Relaxed structures: Pnma SrCaSi(100) on Fm-3m MgO(100)

2 cells of SrCaSi(100) on 10 of MgO(100), with [010] along [01-2]; the film is strained by +2.8% and −4.7% in the plane and +0.7% along its normal. The learned potential PET-MAD placed the film on the substrate, for up to three pairs of terminations. DFT then relaxed up to 6 Å on each side of the interface, with the rest of the substrate held and the rest of the film rigid, and the same atoms of each slab alone.

The interface (24 Ca, 90 Mg, 90 O, 24 Si and 24 Sr atoms), relaxed in r2SCAN+rVV10:
252
Lattice="2.9591 8.8772 0 -8.8772 2.9591 0 0 0 56" pbc="T T F"
O -4.441 1.479 6.745
O -1.482 1.479 6.745
O -7.4 4.438 6.745
O -4.441 4.438 6.745
O -1.482 4.438 6.745
O 1.477 4.438 6.745
O -4.441 7.397 6.745
O -1.482 7.397 6.745
O 1.477 7.397 6.745
O -4.441 10.357 6.745
Mg -5.921 2.959 6.761
Mg -2.962 2.959 6.761
Mg -0.003 2.959 6.761
Mg -5.921 5.918 6.761
Mg -2.962 5.918 6.761
Mg -0.003 5.918 6.761
Mg -5.921 8.877 6.761
Mg -2.962 8.877 6.761
Mg -0.003 8.877 6.761
Mg 2.956 8.877 6.761
Mg -4.441 1.479 8.849
Mg -1.482 1.479 8.849
Mg -7.4 4.439 8.849
Mg -4.441 4.439 8.849
Mg -1.482 4.439 8.849
Mg 1.477 4.439 8.849
Mg -4.441 7.397 8.849
Mg -1.482 7.397 8.849
Mg 1.477 7.397 8.849
Mg -4.441 10.357 8.849
O -5.921 2.959 8.868
O -2.962 2.959 8.868
O -0.003 2.958 8.868
O -5.921 5.918 8.868
O -2.962 5.918 8.868
O -0.003 5.918 8.868
O -5.921 8.877 8.868
O -2.962 8.877 8.868
O -0.003 8.877 8.868
O 2.956 8.877 8.868
Mg -5.92 2.959 10.944
Mg -2.961 2.959 10.944
Mg -0.002 2.959 10.944
Mg -5.92 5.918 10.944
Mg -2.961 5.918 10.944
Mg -0.002 5.918 10.944
Mg -5.92 8.877 10.944
Mg -2.961 8.877 10.944
Mg -0.002 8.877 10.944
Mg 2.957 8.877 10.944
O -1.481 1.479 10.961
O -7.399 4.438 10.961
O -4.44 4.438 10.961
O -1.481 4.438 10.961
O 1.478 4.438 10.961
O -4.44 7.397 10.961
O -1.481 7.397 10.961
O 1.478 7.397 10.961
O -4.44 10.356 10.961
O -1.481 10.356 10.961
O 0 0 13.044
Mg -4.439 1.48 13.044
Mg -1.48 1.48 13.044
O -5.918 2.959 13.044
O -2.959 2.959 13.044
O 0 2.959 13.044
Mg -7.398 4.439 13.044
Mg -4.439 4.439 13.044
Mg -1.48 4.439 13.044
Mg 1.48 4.439 13.044
O -5.918 5.918 13.044
O -2.959 5.918 13.044
O 0 5.918 13.044
Mg -4.439 7.398 13.044
Mg -1.479 7.398 13.044
Mg 1.48 7.398 13.044
O -5.918 8.877 13.044
O -2.959 8.877 13.044
O 0 8.877 13.044
Mg -4.439 10.357 13.044
Mg 0 0 15.136
O -4.439 1.48 15.136
O -1.48 1.48 15.136
Mg -5.918 2.959 15.136
Mg -2.959 2.959 15.136
Mg 0 2.959 15.136
O -7.398 4.439 15.136
O -4.439 4.439 15.136
O -1.48 4.439 15.136
O 1.48 4.439 15.136
Mg -5.918 5.918 15.136
Mg -2.959 5.918 15.136
Mg 0 5.918 15.136
O -4.439 7.398 15.136
O -1.479 7.398 15.136
O 1.48 7.398 15.136
Mg -5.918 8.877 15.136
Mg -2.959 8.877 15.136
Mg 0 8.877 15.136
O -4.439 10.357 15.136
O 0 0 17.228
Mg -4.439 1.479 17.228
Mg -1.48 1.48 17.228
O -5.918 2.959 17.228
O -2.959 2.959 17.228
O 0 2.959 17.228
Mg -7.398 4.439 17.228
Mg -4.439 4.439 17.228
Mg -1.48 4.439 17.228
Mg 1.48 4.439 17.228
O -5.918 5.918 17.228
O -2.959 5.918 17.228
O 0 5.918 17.228
Mg -4.439 7.398 17.228
Mg -1.479 7.398 17.228
Mg 1.48 7.398 17.228
O -5.918 8.877 17.228
O -2.959 8.877 17.228
O 0 8.877 17.228
Mg -4.439 10.357 17.228
O -4.441 1.482 19.339
O -1.492 1.481 19.329
Mg -5.917 2.953 19.334
Mg -2.972 2.955 19.327
Mg -0.005 2.957 19.318
O -7.396 4.434 19.324
O -4.442 4.434 19.328
O -1.484 4.437 19.327
O 1.48 4.44 19.326
Mg -5.919 5.914 19.315
Mg -2.958 5.917 19.321
Mg 0.001 5.923 19.328
O -4.439 7.402 19.322
O -1.48 7.399 19.334
O 1.475 7.4 19.334
Mg -5.922 8.886 19.328
Mg -2.954 8.888 19.328
Mg -0.008 8.879 19.335
Mg 2.954 8.875 19.323
O -4.439 10.359 19.336
O -0.004 0.001 21.402
Mg -1.528 1.474 21.415
O -0.008 2.96 21.382
Mg -7.38 4.435 21.414
Mg -4.441 4.411 21.431
Mg -1.493 4.448 21.413
Mg 1.467 4.446 21.415
O -5.916 5.906 21.405
O -2.965 5.906 21.399
O 0.014 5.921 21.444
Mg -4.433 7.397 21.381
Mg -1.457 7.411 21.44
O -5.932 8.877 21.435
O -2.959 8.9 21.424
Mg -4.454 1.49 21.495
O -5.915 2.967 21.474
O -2.993 2.955 21.465
Mg 1.465 7.396 21.458
O -0.009 8.88 21.457
Mg -4.431 10.372 21.451
Mg -0.002 0.074 23.389
Mg -0.083 2.958 23.388
Mg -5.87 5.921 23.428
O -4.429 7.371 23.403
O -1.486 1.474 23.499
O -1.485 4.441 23.469
O -7.427 4.511 23.524
Mg -2.917 5.948 23.465
O -1.485 7.404 23.524
Mg -5.893 8.797 23.525
Mg -3.004 8.835 23.469
Mg -2.939 2.951 23.62
O 1.456 4.388 23.615
Mg -0.033 5.917 23.595
O 1.532 7.391 23.648
O -4.5 10.369 23.613
Mg 0 8.864 23.713
O -1.539 10.329 23.749
O -4.4 4.486 23.76
Mg -5.981 3 23.855
Sr -7.527 6.322 26.072
Sr -6.038 10.618 26.087
Ca -4.086 4.952 26.381
Ca -2.305 9.686 26.462
Si -6.537 3.448 27.234
Si -5.042 7.889 27.203
Si -1.391 4.22 27.636
Si 0.144 8.644 27.69
Ca -0.577 1.492 28.325
Ca 0.891 5.909 28.37
Sr -2.507 7.046 29.138
Sr -3.945 2.637 29.293
Sr -6.327 5.86 29.718
Sr -4.854 10.3 29.713
Ca -0.969 4.089 30.704
Ca 0.499 8.513 30.693
Si -0.051 1.31 31.408
Si 1.429 5.748 31.408
Si -3.747 5.006 31.666
Si -2.267 9.445 31.666
Ca -6.099 3.312 32.37
Ca -4.62 7.75 32.37
Sr -2.627 2.16 33.393
Sr -1.147 6.599 33.393
Sr -7.591 6.276 33.746
Sr -6.112 10.715 33.746
Ca -4.118 5.123 34.764
Ca -2.639 9.562 34.764
Si -6.468 3.423 35.467
Si -4.989 7.862 35.467
Si -1.29 4.166 35.731
Si 0.189 8.605 35.731
Ca -0.418 1.427 36.434
Ca 1.061 5.865 36.434
Sr -3.891 2.578 37.451
Sr -2.411 7.017 37.451
Sr -6.326 5.858 37.806
Sr -4.846 10.296 37.806
Ca -0.922 4.054 38.829
Ca 0.558 8.492 38.829
Si -0.051 1.31 39.533
Si 1.429 5.748 39.533
Si -3.747 5.006 39.791
Si -2.267 9.445 39.791
Ca -6.099 3.312 40.495
Ca -4.62 7.75 40.495
Sr -2.627 2.16 41.517
Sr -1.147 6.599 41.517
Sr -7.591 6.276 41.871
Sr -6.112 10.715 41.871
Ca -4.118 5.123 42.888
Ca -2.639 9.562 42.888
Si -6.468 3.423 43.591
Si -4.989 7.862 43.591
Si -1.29 4.166 43.856
Si 0.189 8.605 43.856
Ca -0.401 1.406 44.514
Ca 1.079 5.844 44.514
Sr -3.862 2.564 45.573
Sr -2.382 7.002 45.573
Sr -6.289 5.833 45.971
Sr -4.809 10.272 45.971
Ca -0.774 3.995 46.914
Ca 0.706 8.433 46.914
Si 0.021 1.263 47.543
Si 1.501 5.701 47.543
Si -3.655 4.954 48.067
Si -2.175 9.393 48.067
Ca -6.241 3.349 48.742
Ca -4.761 7.788 48.742
Sr -2.665 2.158 49.351
Sr -1.186 6.597 49.351

The strained slab of Pnma SrCaSi(100) alone (24 Ca, 24 Si and 24 Sr atoms), relaxed in r2SCAN+rVV10:
72
Lattice="2.9591 8.8772 0 -8.8772 2.9591 0 0 0 38.4" pbc="T T F"
Sr -7.667 6.311 7.477
Sr -6.187 10.749 7.477
Ca -4.063 5.11 8.049
Ca -2.584 9.548 8.049
Si -6.674 3.514 8.763
Si -5.194 7.952 8.763
Si -1.467 4.245 9.286
Si 0.013 8.684 9.286
Ca -0.679 1.516 9.896
Ca 0.8 5.955 9.896
Sr -4.049 2.64 10.82
Sr -2.57 7.079 10.82
Sr -6.467 5.909 11.263
Sr -4.989 10.348 11.264
Ca -1.07 4.114 12.285
Ca 0.409 8.552 12.286
Si -0.155 1.345 12.976
Si 1.325 5.784 12.976
Si -3.851 5.042 13.234
Si -2.371 9.48 13.234
Ca -6.203 3.347 13.938
Ca -4.724 7.786 13.938
Sr -2.731 2.196 14.961
Sr -1.251 6.635 14.961
Sr -7.695 6.312 15.314
Sr -6.216 10.75 15.314
Ca -4.222 5.159 16.332
Ca -2.742 9.597 16.332
Si -6.572 3.458 17.035
Si -5.093 7.897 17.035
Si -1.394 4.202 17.299
Si 0.086 8.64 17.299
Ca -0.522 1.462 18.001
Ca 0.957 5.901 18.001
Sr -3.995 2.614 19.019
Sr -2.515 7.052 19.019
Sr -6.43 5.893 19.374
Sr -4.95 10.332 19.374
Ca -1.025 4.089 20.396
Ca 0.454 8.528 20.396
Si -0.155 1.345 21.101
Si 1.325 5.784 21.101
Si -3.851 5.042 21.359
Si -2.371 9.48 21.359
Ca -6.203 3.347 22.063
Ca -4.724 7.786 22.063
Sr -2.731 2.196 23.085
Sr -1.251 6.635 23.085
Sr -7.695 6.312 23.439
Sr -6.216 10.75 23.439
Ca -4.222 5.159 24.456
Ca -2.742 9.597 24.456
Si -6.572 3.458 25.159
Si -5.093 7.897 25.159
Si -1.394 4.202 25.424
Si 0.086 8.64 25.424
Ca -0.505 1.441 26.082
Ca 0.975 5.88 26.082
Sr -3.966 2.599 27.141
Sr -2.486 7.038 27.141
Sr -6.393 5.869 27.539
Sr -4.913 10.307 27.539
Ca -0.877 4.03 28.482
Ca 0.602 8.469 28.482
Si -0.083 1.298 29.111
Si 1.397 5.737 29.111
Si -3.759 4.99 29.635
Si -2.279 9.428 29.635
Ca -6.345 3.385 30.309
Ca -4.865 7.823 30.309
Sr -2.769 2.193 30.919
Sr -1.289 6.632 30.919
